Relaxed surfaces of Hf4TlC3 (P63/mmc)

Miller indices refer to the conventional cell with roughly a = 3.3 Å, c = 25.2 Å. A slab's termination, or an adsorbate's site, needn't be the most stable one. Unless it was free, the lattice is the bulk crystal's, which may come from another functional.

A (10-12) slab (24 C, 32 Hf and 8 Tl atoms), relaxed in r2SCAN:
64
Lattice="3.3207 0 0 0 25.9745 0 0 0 30.726" pbc="T T F"
Hf 0 20.787 7.805
Tl 0 17.905 8.633
C 1.66 21.727 8.729
Hf 1.66 15.434 9.448
C 0 14.169 9.999
Hf 0 22.763 10.154
Hf 1.66 20.116 10.399
Hf 1.66 12.609 10.774
C 0 11.129 11.217
C 1.66 23.893 11.17
C 0 21.039 11.615
Tl 1.66 17.441 11.693
Hf 1.66 9.707 11.91
Hf 0 14.881 12.177
C 0 8.076 12.389
Hf 0 24.898 12.396
C 1.66 13.525 12.826
Hf 1.66 22.209 12.832
Hf 1.66 6.775 12.983
Tl 0 4.04 13.256
Hf 0 19.542 13.298
Hf 0 11.964 13.432
C 1.66 0.186 13.482
C 1.66 10.459 13.982
C 0 23.358 13.972
C 1.66 20.474 14.431
Hf 0 1.193 14.497
Hf 0 8.992 14.588
Tl 0 16.815 14.682
Hf 1.66 14.198 14.951
C 1.66 7.375 15.125
Hf 1.66 24.466 15.124
C 0 12.868 15.6
Hf 0 21.752 15.602
Hf 0 6.046 15.775
Tl 1.66 3.428 16.044
Hf 1.66 11.252 16.138
Hf 1.66 19.05 16.229
C 0 25.744 16.295
C 0 9.784 16.744
C 1.66 22.86 16.754
C 0 20.058 17.244
Hf 1.66 8.28 17.294
Hf 1.66 0.701 17.428
Tl 1.66 16.203 17.47
Hf 0 13.468 17.743
C 0 6.719 17.9
Hf 0 24.009 17.894
C 1.66 12.167 18.336
Hf 1.66 21.32 18.33
Hf 1.66 5.362 18.549
Hf 0 10.536 18.816
Tl 0 2.803 19.033
C 1.66 25.178 19.111
C 1.66 9.114 19.509
C 0 22.325 19.556
Hf 0 7.634 19.952
Hf 0 0.127 20.327
Hf 1.66 23.455 20.572
C 1.66 6.075 20.727
Hf 0 4.81 21.278
C 0 24.491 21.997
Tl 1.66 2.339 22.093
Hf 1.66 25.431 22.92

A (0001) slab (6 C, 8 Hf and 2 Tl atoms), relaxed in r2SCAN with the first 9 atoms held:
16
Lattice="3.3207 0 0 -1.6604 2.8758 0 0 0 37.8443" pbc="T T F"
Hf 1.66 0.959 12.625
C 0 1.917 14.079
Hf 0 0 15.194
Tl 1.66 0.959 17.679
Hf 0 0 20.165
C 0 1.917 21.28
Hf 1.66 0.959 22.734
C 0 0 24.012
Hf 0 1.917 25.29
Hf 0 0 7.499
C 1.66 0.959 8.609
Hf 0 1.917 10.071
C 0 0 11.351
C 1.66 0.959 26.734
Hf 0 0 27.861
Tl 0 1.917 30.443

A (10-10) slab (24 C, 32 Hf and 8 Tl atoms), relaxed in r2SCAN with the first 40 atoms held:
64
Lattice="3.3207 0 0 0 25.3297 0 0 0 31.2964" pbc="T T F"
Hf 1.66 1.278 12.293
Hf 1.66 11.387 12.293
C 1.66 15.397 12.293
C 1.66 22.598 12.293
C 0 2.732 13.252
C 0 9.933 13.252
Hf 0 13.943 13.252
Tl 0 18.997 13.252
Hf 0 24.052 13.252
C 1.66 0 14.21
Hf 1.66 3.847 14.21
Hf 1.66 8.818 14.21
C 1.66 12.665 14.21
Hf 1.66 16.512 14.21
Hf 1.66 21.483 14.21
Hf 0 1.278 15.169
Tl 0 6.332 15.169
Hf 0 11.387 15.169
C 0 15.397 15.169
C 0 22.598 15.169
C 1.66 2.732 16.128
C 1.66 9.933 16.128
Hf 1.66 13.943 16.128
Tl 1.66 18.997 16.128
Hf 1.66 24.052 16.128
C 0 0 17.086
Hf 0 3.847 17.086
Hf 0 8.818 17.086
C 0 12.665 17.086
Hf 0 16.512 17.086
Hf 0 21.483 17.086
Hf 1.66 1.278 18.045
Tl 1.66 6.332 18.045
Hf 1.66 11.387 18.045
C 1.66 15.397 18.045
C 1.66 22.598 18.045
C 0 2.732 19.003
C 0 9.933 19.003
Hf 0 13.943 19.003
Hf 0 24.052 19.003
Tl 0 18.997 7.478
Hf 1.66 16.484 8.568
Hf 1.66 21.51 8.568
C 0 15.36 9.394
C 0 22.634 9.394
Tl 1.66 18.997 10.298
Hf 1.66 14.007 10.526
Hf 1.66 23.987 10.526
C 0 0.031 11.304
C 0 12.634 11.304
Hf 0 16.561 11.343
Hf 0 21.433 11.343
Hf 1.66 3.896 19.954
Hf 1.66 8.768 19.954
C 1.66 12.696 19.992
C 1.66 25.299 19.992
Hf 0 1.342 20.77
Hf 0 11.322 20.77
Tl 0 6.332 20.999
C 1.66 2.695 21.903
C 1.66 9.969 21.903
Hf 0 3.819 22.728
Hf 0 8.845 22.728
Tl 1.66 6.332 23.818

A (10-11) slab (24 C, 32 Hf and 8 Tl atoms), relaxed in r2SCAN with the first 42 atoms held:
64
Lattice="3.3207 0 0 1.6604 25.4925 0 0 0 31.3882" pbc="T T F"
Hf 1.66 0.513 11.888
Tl 1.66 18.335 11.982
C 3.321 11.935 12.22
Hf 1.66 23.358 12.552
Hf 3.321 15.758 12.654
C 3.321 1.849 13.005
Hf 1.66 10.557 13.029
Hf 3.321 20.697 13.215
C 1.66 14.542 13.481
C 3.321 24.519 13.649
C 3.321 9.004 13.817
Hf 1.66 2.849 14.083
Hf 3.321 12.988 14.269
C 1.66 21.697 14.293
Hf 1.66 7.788 14.644
Hf 3.321 0.188 14.746
Tl 3.321 18.011 14.84
C 1.66 11.611 15.078
Tl 3.321 5.211 15.316
Hf 3.321 23.033 15.41
Hf 1.66 15.433 15.512
C 1.66 1.525 15.862
Hf 3.321 10.233 15.886
Hf 1.66 20.372 16.072
C 3.321 14.217 16.338
C 1.66 24.195 16.506
C 1.66 8.68 16.674
Hf 3.321 2.525 16.94
Hf 1.66 12.664 17.127
C 3.321 21.372 17.151
Hf 3.321 7.464 17.501
Hf 3.321 25.356 17.603
Tl 1.66 17.686 17.697
C 3.321 11.286 17.935
Tl 1.66 4.886 18.173
Hf 1.66 22.709 18.267
Hf 3.321 15.109 18.369
C 3.321 1.201 18.72
Hf 1.66 9.909 18.744
C 1.66 13.893 19.196
C 3.321 23.87 19.364
C 3.321 8.356 19.532
Hf 3.321 21.366 7.766
C 1.66 22.444 8.546
Tl 3.321 18.515 8.917
Hf 1.66 16.047 9.938
Hf 3.321 23.62 9.85
Hf 1.66 20.98 10.361
C 3.321 14.815 10.576
C 1.66 24.893 10.773
C 3.321 22.059 11.461
Hf 1.66 13.357 11.564
Hf 1.66 2.257 19.796
Hf 3.321 12.337 19.897
Hf 1.66 7.097 20.35
Hf 1.66 25.124 20.314
C 1.66 10.986 20.793
Tl 3.321 4.561 21.107
Hf 3.321 9.558 21.434
C 1.66 0.846 21.597
C 1.66 8.077 22.417
Hf 3.321 1.867 22.546
Hf 3.321 6.872 23.113
Tl 1.66 4.245 23.908

A (10-13) slab (24 C, 32 Hf and 8 Tl atoms), relaxed in r2SCAN with the first 26 atoms held:
64
Lattice="3.3207 0 0 1.6604 26.7587 0 0 0 28.4488" pbc="T T F"
C 1.66 12.411 11.89
Hf 3.321 10.725 12.328
Hf 1.66 26.691 12.703
C 1.66 9.207 12.824
Hf 3.321 23.95 12.782
Hf 3.321 18.481 12.945
Hf 1.66 21.222 12.865
Hf 3.321 7.688 13.319
C 1.66 6.003 13.758
Tl 3.321 15.51 13.958
Hf 1.66 12.848 14.064
C 1.66 19.227 14.211
C 3.321 22.123 14.185
C 1.66 25.018 14.158
Hf 3.321 4.638 14.306
Tl 1.66 1.976 14.412
C 3.321 11.484 14.612
Hf 1.66 9.798 15.051
Hf 3.321 25.764 15.425
C 3.321 8.28 15.546
Hf 1.66 23.023 15.504
Hf 3.321 20.295 15.588
Hf 1.66 17.554 15.667
Hf 1.66 6.761 16.041
C 3.321 5.075 16.48
Tl 1.66 14.583 16.68
Hf 3.321 20.269 7.724
Tl 3.321 17.254 8.196
Hf 1.66 14.627 8.737
C 1.66 21.129 8.724
C 3.321 13.299 9.131
Hf 1.66 11.651 9.771
C 3.321 10.118 10.094
Hf 1.66 19.36 10.183
Hf 3.321 22.045 10.268
Hf 1.66 8.624 10.684
C 3.321 6.958 11.059
Tl 1.66 16.487 11.126
Hf 3.321 13.808 11.366
C 1.66 22.94 11.437
C 3.321 20.148 11.499
Hf 1.66 5.616 11.559
Tl 3.321 2.902 11.654
C 3.321 25.893 11.796
Hf 3.321 11.871 16.807
C 3.321 18.387 16.882
C 1.66 21.191 16.879
C 3.321 24.112 16.881
Hf 1.66 3.677 17.005
Tl 3.321 0.984 17.258
C 1.66 10.529 17.312
Hf 3.321 8.862 17.686
Hf 1.66 19.42 18.175
Hf 3.321 22.164 18.179
Hf 1.66 24.861 18.186
C 1.66 7.364 18.278
Hf 3.321 5.83 18.6
C 1.66 4.173 19.241
Hf 3.321 2.842 19.633
C 3.321 20.262 19.599
C 1.66 23.12 19.575
Tl 1.66 0.166 20.154
Hf 1.66 21.228 20.704
Hf 3.321 23.893 20.81

A (0001) slab (12 C, 16 Hf and 4 Tl atoms), relaxed in r2SCAN:
32
Lattice="3.3207 0 0 0 5.7517 0 0 0 40.3297" pbc="T T F"
Tl 1.66 0.167 7.36
Hf 0 0.041 9.989
Hf 1.66 2.944 9.956
C 0 1.982 11.074
C 1.66 4.838 11.122
Hf 0 3.888 12.546
Hf 1.66 1.011 12.55
C 0 0.054 13.832
C 1.66 2.925 13.834
Hf 0 1.969 15.105
Hf 1.66 4.846 15.106
C 1.66 1.011 16.565
C 0 3.886 16.564
Hf 0 0.051 17.676
Hf 1.66 2.928 17.676
Tl 0 1.97 20.164
Tl 1.66 4.845 20.165
Hf 0 0.052 22.654
Hf 1.66 2.927 22.653
C 1.66 1.01 23.766
C 0 3.887 23.764
Hf 0 1.97 25.224
Hf 1.66 4.845 25.224
C 0 0.05 26.495
C 1.66 2.93 26.498
Hf 1.66 1.012 27.784
Hf 0 3.886 27.78
C 0 1.962 29.208
C 1.66 4.857 29.256
Hf 1.66 2.917 30.341
Hf 0 0.069 30.373
Tl 0 3.043 32.969

A (1 0 -1 10) slab (36 C, 48 Hf and 12 Tl atoms), relaxed in r2SCAN:
96
Lattice="3.3207 0 0 0 38.3228 0 0 0 26.4762" pbc="T T F"
Hf 0 14.106 7.636
Hf 1.66 33.474 7.579
Tl 1.66 29.175 7.685
C 0 34.864 7.815
C 1.66 23.046 7.911
Tl 1.66 9.091 8.372
Hf 1.66 20.976 8.358
Hf 1.66 36.512 8.38
C 0 38.058 8.625
C 1.66 18.796 8.704
Hf 1.66 16.656 8.891
C 1.66 14.254 9.003
Hf 0 23.568 9.017
Hf 1.66 1.208 9.12
Hf 0 31.293 9.345
C 0 2.939 9.39
Hf 1.66 12.054 9.392
Hf 1.66 4.301 9.638
C 1.66 32.743 9.636
Tl 0 26.677 9.729
C 0 21.339 9.832
Hf 0 18.993 10.132
Hf 0 34.381 10.155
Tl 0 6.809 10.45
C 0 16.736 10.42
C 1.66 35.921 10.5
Hf 0 14.461 10.733
C 0 12.06 10.859
Hf 0 37.478 10.93
Hf 0 9.875 11.239
Hf 1.66 29.081 11.163
C 1.66 0.785 11.319
Hf 1.66 21.485 11.361
C 0 30.546 11.413
Hf 0 2.262 11.573
Tl 1.66 24.515 11.741
C 1.66 19.305 11.919
Hf 1.66 32.21 11.948
Hf 1.66 16.868 12.059
C 1.66 14.593 12.321
C 0 33.758 12.337
Tl 1.66 4.663 12.644
Hf 1.66 12.306 12.571
C 1.66 9.893 12.716
Hf 1.66 35.325 12.723
Hf 0 26.89 13.013
Hf 1.66 7.695 13.13
C 0 36.96 13.221
Hf 0 19.314 13.346
C 1.66 28.372 13.256
Hf 1.66 0.119 13.463
C 0 17.116 13.761
Tl 0 22.347 13.832
Hf 0 30.007 13.753
Hf 0 14.704 13.905
C 1.66 31.575 14.14
C 0 12.416 14.156
Hf 0 10.142 14.418
Hf 0 33.122 14.528
C 0 7.705 14.557
Tl 0 2.495 14.735
Hf 1.66 24.747 14.904
Hf 0 5.524 15.115
C 1.66 34.786 15.063
Hf 1.66 17.135 15.238
C 0 26.224 15.157
Hf 0 36.252 15.313
Hf 1.66 27.854 15.546
C 1.66 14.949 15.617
Hf 1.66 12.549 15.743
Tl 1.66 20.2 16.026
C 0 29.411 15.976
C 1.66 10.274 16.056
Hf 1.66 8.017 16.344
Hf 1.66 30.951 16.321
C 1.66 5.671 16.644
Tl 1.66 0.332 16.748
Hf 0 22.709 16.838
C 0 32.589 16.84
Hf 0 14.956 17.084
C 1.66 24.07 17.086
Hf 1.66 34.039 17.132
Hf 0 25.802 17.356
Hf 1.66 3.442 17.46
C 0 12.756 17.473
Hf 0 10.353 17.585
C 0 8.214 17.772
C 1.66 27.275 17.851
Hf 0 6.033 18.118
Tl 0 17.919 18.104
Hf 0 28.82 18.097
C 0 3.964 18.566
C 1.66 30.469 18.662
Hf 1.66 12.903 18.84
Tl 0 36.157 18.791
Hf 0 31.858 18.897

A (1 0 -1 14) slab (42 C, 56 Hf and 14 Tl atoms), relaxed in r2SCAN with the first 63 atoms held:
112
Lattice="3.3207 0 0 0 47.5668 0 0 0 29.2313" pbc="T T F"
Hf 1.66 5.252 11.778
C 1.66 12.256 12.109
C 1.66 25.827 12.079
Tl 0 42.825 12.094
Hf 1.66 23.611 12.156
Hf 0 47.394 12.156
C 0 6.744 12.349
Hf 1.66 28.224 12.289
C 1.66 30.528 12.349
Hf 1.66 32.831 12.41
Hf 0 13.661 12.543
Hf 1.66 37.444 12.543
C 1.66 1.232 12.589
Tl 0 18.23 12.605
C 1.66 35.228 12.62
Hf 1.66 8.236 12.921
Hf 0 2.818 13.31
C 0 9.822 13.641
C 0 23.393 13.61
Tl 1.66 40.391 13.626
Hf 0 21.176 13.687
Hf 1.66 44.96 13.687
Hf 0 25.79 13.82
C 1.66 4.31 13.881
C 0 28.093 13.881
Hf 0 30.397 13.941
Hf 1.66 11.227 14.074
Tl 1.66 15.796 14.136
Hf 0 35.01 14.074
C 0 46.365 14.121
C 0 32.794 14.151
Hf 0 5.802 14.452
Hf 1.66 0.384 14.841
C 1.66 20.959 15.142
C 1.66 7.388 15.172
Hf 1.66 18.742 15.219
Tl 0 37.957 15.157
Hf 0 42.526 15.219
C 0 1.876 15.412
Hf 1.66 23.356 15.352
C 1.66 25.659 15.412
Hf 1.66 27.962 15.473
Hf 0 8.793 15.606
Hf 1.66 32.576 15.606
Tl 0 13.362 15.668
C 1.66 30.36 15.683
C 1.66 43.931 15.652
Hf 1.66 3.368 15.983
Hf 0 45.517 16.373
C 0 4.953 16.704
C 0 18.525 16.673
Tl 1.66 35.522 16.688
Hf 0 16.308 16.75
Hf 1.66 40.091 16.75
Hf 0 20.922 16.883
C 0 23.225 16.944
C 1.66 47.008 16.944
Hf 0 25.528 17.004
Hf 1.66 6.359 17.137
Hf 0 30.142 17.137
Tl 1.66 10.928 17.199
C 0 27.925 17.214
C 0 41.497 17.184
Tl 1.66 2.924 7.077
Tl 1.66 25.646 7.506
Hf 1.66 7.127 7.622
Hf 0 30.508 7.601
C 0 8.478 8.034
Tl 0 0.323 8.762
Hf 1.66 10.055 8.811
C 1.66 30.646 8.956
Hf 0 4.693 9.091
Hf 1.66 28.384 9.085
C 0 11.567 9.276
Tl 0 23.235 9.339
Hf 1.66 32.984 9.335
C 1.66 35.026 9.419
C 1.66 6.104 9.553
Hf 1.66 12.975 9.976
Hf 0 7.67 10.277
Tl 1.66 45.319 10.402
C 0 14.675 10.502
Hf 1.66 2.256 10.612
Hf 0 26.031 10.626
C 0 28.217 10.577
Hf 0 35.363 10.72
C 1.66 9.168 10.821
Hf 0 30.585 10.765
C 0 32.89 10.801
Tl 1.66 20.738 10.902
Hf 1.66 15.967 11.033
C 0 3.671 11.054
C 0 37.504 11.376
Hf 0 10.661 11.45
Hf 0 0.937 17.492
Hf 1.66 43.179 17.786
C 1.66 16.418 17.98
C 1.66 2.523 18.229
Hf 1.66 18.465 18.285
C 1.66 20.826 18.548
Hf 1.66 23.194 18.532
C 0 44.58 18.5
Hf 0 3.924 18.674
C 1.66 25.558 18.724
Hf 1.66 27.715 18.663
Hf 1.66 46.11 18.965
C 0 0.109 19.735
Hf 0 20.915 20.002
Hf 1.66 1.455 20.149
C 0 23.083 20.191
Hf 0 25.33 20.255
Hf 1.66 23.188 21.647

A (10-18) slab (30 C, 40 Hf and 10 Tl atoms), relaxed in r2SCAN:
80
Lattice="3.3207 0 0 0 34.2184 0 0 0 25.5184" pbc="T T F"
Tl 1.66 22.596 7.416
C 0 0.213 7.473
Hf 1.66 8.583 8.054
C 0 9.987 8.148
Hf 1.66 25.553 8.136
Hf 0 32.426 8.142
Hf 1.66 0.858 8.517
Hf 1.66 11.691 8.534
C 0 13.253 8.613
C 0 30.291 8.731
Tl 1.66 4.025 8.894
Hf 1.66 14.773 8.951
C 0 16.524 9.03
Hf 1.66 17.906 9.135
Hf 0 28.179 9.128
C 0 25.772 9.493
Tl 0 20.502 9.628
C 1.66 32.942 9.568
Hf 0 6.585 10.07
Hf 0 23.617 10.125
Hf 1.66 30.637 10.117
C 1.66 8.058 10.172
Hf 0 9.757 10.521
C 1.66 28.414 10.645
C 1.66 11.324 10.701
Hf 0 12.926 10.962
Tl 0 2.086 11.134
Hf 0 33.255 11.07
C 1.66 14.583 11.18
Hf 1.66 26.179 11.2
Hf 0 16.085 11.274
C 1.66 23.794 11.606
C 0 31.144 11.859
Hf 1.66 4.589 12.137
Tl 1.66 18.587 12.089
C 0 6.092 12.21
Hf 1.66 21.659 12.249
Hf 0 28.723 12.273
Hf 1.66 7.784 12.548
C 0 9.375 12.759
C 0 26.484 12.759
Hf 1.66 10.966 12.97
Hf 0 24.245 13.245
C 0 12.658 13.308
Hf 1.66 31.31 13.27
Tl 1.66 0.163 13.429
Hf 1.66 14.161 13.381
C 0 21.824 13.66
C 1.66 29.174 13.912
Hf 0 2.665 14.244
C 1.66 4.167 14.338
Hf 1.66 26.789 14.318
Tl 0 16.664 14.385
Hf 0 19.713 14.448
Hf 0 5.823 14.556
C 1.66 7.426 14.817
C 1.66 24.555 14.874
Hf 0 8.993 14.997
C 1.66 10.692 15.347
Hf 0 12.165 15.448
Hf 1.66 22.331 15.402
Hf 0 29.352 15.393
Tl 0 32.466 15.89
C 1.66 20.027 15.951
C 0 27.197 16.025
Hf 1.66 0.844 16.384
Hf 0 24.789 16.391
C 0 2.226 16.488
Hf 1.66 3.977 16.568
Tl 1.66 14.725 16.624
C 0 22.678 16.788
C 0 5.497 16.905
Hf 1.66 7.059 16.985
Hf 1.66 17.892 17.001
C 0 8.763 17.37
Hf 0 20.542 17.376
Hf 1.66 27.415 17.382
Hf 1.66 10.167 17.464
C 0 18.537 18.045
Tl 1.66 30.373 18.102

A (1 0 -1 11) slab (36 C, 48 Hf and 12 Tl atoms), relaxed in r2SCAN with the first 49 atoms held:
96
Lattice="3.3207 0 0 1.6604 40.5255 0 0 0 29.0947" pbc="T T F"
Hf 3.321 4.124 11.902
Hf 1.66 20.162 11.994
C 1.66 5.671 12.3
Hf 3.321 31.706 12.607
Hf 3.321 7.218 12.699
C 3.321 29.512 12.935
Hf 3.321 39.302 12.892
Tl 3.321 14.867 13.049
Hf 3.321 27.107 12.998
C 3.321 0.222 13.164
C 1.66 8.875 13.235
C 3.321 24.811 13.199
Tl 3.321 34.756 13.349
Hf 3.321 22.516 13.4
Hf 3.321 10.32 13.506
C 3.321 20.111 13.463
Hf 1.66 1.879 13.7
Hf 3.321 17.917 13.791
C 3.321 3.426 14.098
Hf 1.66 29.461 14.405
Hf 1.66 4.973 14.496
C 1.66 27.267 14.733
Hf 1.66 37.057 14.69
Tl 1.66 12.622 14.847
Hf 1.66 24.862 14.796
C 3.321 6.63 15.032
C 1.66 22.567 14.997
C 3.321 38.503 14.961
Tl 1.66 32.511 15.147
Hf 1.66 20.271 15.198
Hf 1.66 8.076 15.303
C 1.66 17.866 15.261
Hf 1.66 40.16 15.497
Hf 1.66 15.672 15.589
C 1.66 1.181 15.895
Hf 3.321 27.216 16.202
Hf 3.321 2.728 16.294
C 3.321 25.022 16.53
Hf 3.321 34.813 16.487
Tl 3.321 10.377 16.644
Hf 3.321 22.617 16.593
C 1.66 4.385 16.83
C 3.321 20.322 16.794
C 1.66 36.258 16.759
Tl 3.321 30.266 16.944
Hf 3.321 18.026 16.995
Hf 3.321 5.831 17.101
C 3.321 15.621 17.058
Hf 3.321 37.915 17.295
Tl 1.66 21.592 7.244
Tl 3.321 1.222 7.534
Hf 3.321 5.497 7.555
C 1.66 6.886 7.813
Hf 3.321 8.538 8.404
Hf 1.66 24.402 8.461
C 1.66 10.091 8.692
Hf 3.321 11.565 9.237
Hf 1.66 3.256 9.293
Tl 3.321 19.469 9.267
Tl 3.321 39.376 9.492
C 3.321 4.706 9.593
C 1.66 13.309 9.582
C 3.321 24.541 9.835
C 3.321 28.985 9.791
Hf 3.321 14.644 9.947
Hf 3.321 26.936 9.886
Hf 1.66 6.344 10.133
Hf 3.321 22.362 10.206
C 3.321 7.885 10.504
Hf 1.66 9.44 10.962
Tl 1.66 17.089 11.042
Hf 1.66 29.434 11.044
Hf 3.321 1.015 11.087
C 1.66 2.468 11.361
C 3.321 11.059 11.404
C 1.66 26.993 11.388
C 1.66 31.641 11.443
Tl 1.66 37.039 11.43
Hf 1.66 24.718 11.617
Hf 1.66 12.532 11.737
C 1.66 22.334 11.697
Hf 3.321 13.305 17.614
C 1.66 39.432 17.759
Hf 1.66 0.498 18.013
Hf 1.66 24.981 17.991
C 1.66 22.848 18.304
Hf 1.66 20.466 18.377
C 3.321 2.147 18.6
Hf 1.66 15.753 18.649
C 1.66 18.12 18.67
C 1.66 13.689 18.776
Hf 1.66 3.534 18.866
Hf 3.321 22.779 19.847
C 3.321 20.563 20.025
Hf 3.321 18.397 20.109
Hf 1.66 20.799 21.477

A (10-18) slab (30 C, 40 Hf and 10 Tl atoms), relaxed in r2SCAN with the first 28 atoms held:
80
Lattice="3.3207 0 0 0 34.2184 0 0 0 25.5416" pbc="T T F"
C 0 14.15 11.088
C 1.66 21.417 11.214
Tl 0 8.906 11.506
Hf 1.66 19.051 11.655
Hf 0 12.035 11.758
Hf 0 29.144 11.758
C 1.66 30.614 11.798
Hf 0 32.335 12.066
C 1.66 16.816 12.215
C 1.66 33.926 12.215
Hf 0 1.298 12.365
C 1.66 3.019 12.633
Hf 0 4.488 12.673
Hf 0 21.598 12.673
Hf 1.66 14.582 12.775
Tl 0 24.727 12.925
C 1.66 12.216 13.217
C 0 19.483 13.343
Tl 1.66 6.973 13.635
Hf 0 17.118 13.784
Hf 1.66 10.102 13.886
Hf 1.66 27.211 13.886
C 0 28.681 13.927
Hf 1.66 30.402 14.195
C 0 14.883 14.344
C 0 31.992 14.344
Hf 1.66 33.582 14.494
C 0 1.085 14.762
Hf 0 33.011 7.54
C 1.66 0.2 7.587
Hf 0 15.652 7.64
Hf 0 1.929 7.913
C 1.66 3.501 7.952
C 1.66 20.461 8.182
Hf 0 5.049 8.263
C 1.66 6.811 8.319
Tl 0 28.545 8.419
Hf 0 8.185 8.509
Hf 0 25.364 8.455
Hf 1.66 18.449 8.616
C 1.66 16.076 8.934
Tl 1.66 10.775 9.189
C 0 23.506 9.243
Hf 0 21.063 9.339
Hf 1.66 13.924 9.61
Hf 1.66 31.067 9.623
C 0 32.54 9.678
Hf 1.66 0.032 9.964
C 0 1.606 10.088
C 0 18.728 10.083
Hf 1.66 3.22 10.294
C 0 4.879 10.487
Hf 1.66 6.392 10.575
Hf 1.66 23.548 10.551
Hf 0 16.485 10.664
Tl 1.66 26.704 10.76
Hf 1.66 2.544 14.792
Hf 1.66 19.677 14.824
Hf 0 12.65 14.875
Tl 1.66 22.8 15.315
C 0 10.355 15.386
C 1.66 17.558 15.51
Tl 0 5.053 15.867
Hf 1.66 15.259 15.876
Hf 0 25.398 15.974
C 1.66 26.777 16.12
Hf 0 28.555 16.184
Hf 0 8.147 16.264
C 1.66 30.086 16.495
Hf 0 31.687 16.539
C 1.66 13.07 16.564
Hf 0 0.581 16.936
Hf 1.66 10.732 16.921
C 1.66 33.37 16.86
Hf 0 17.668 16.961
C 1.66 8.701 17.35
C 0 15.612 17.404
Tl 0 20.672 17.476
Hf 0 13.583 17.896
Tl 1.66 3.056 17.974
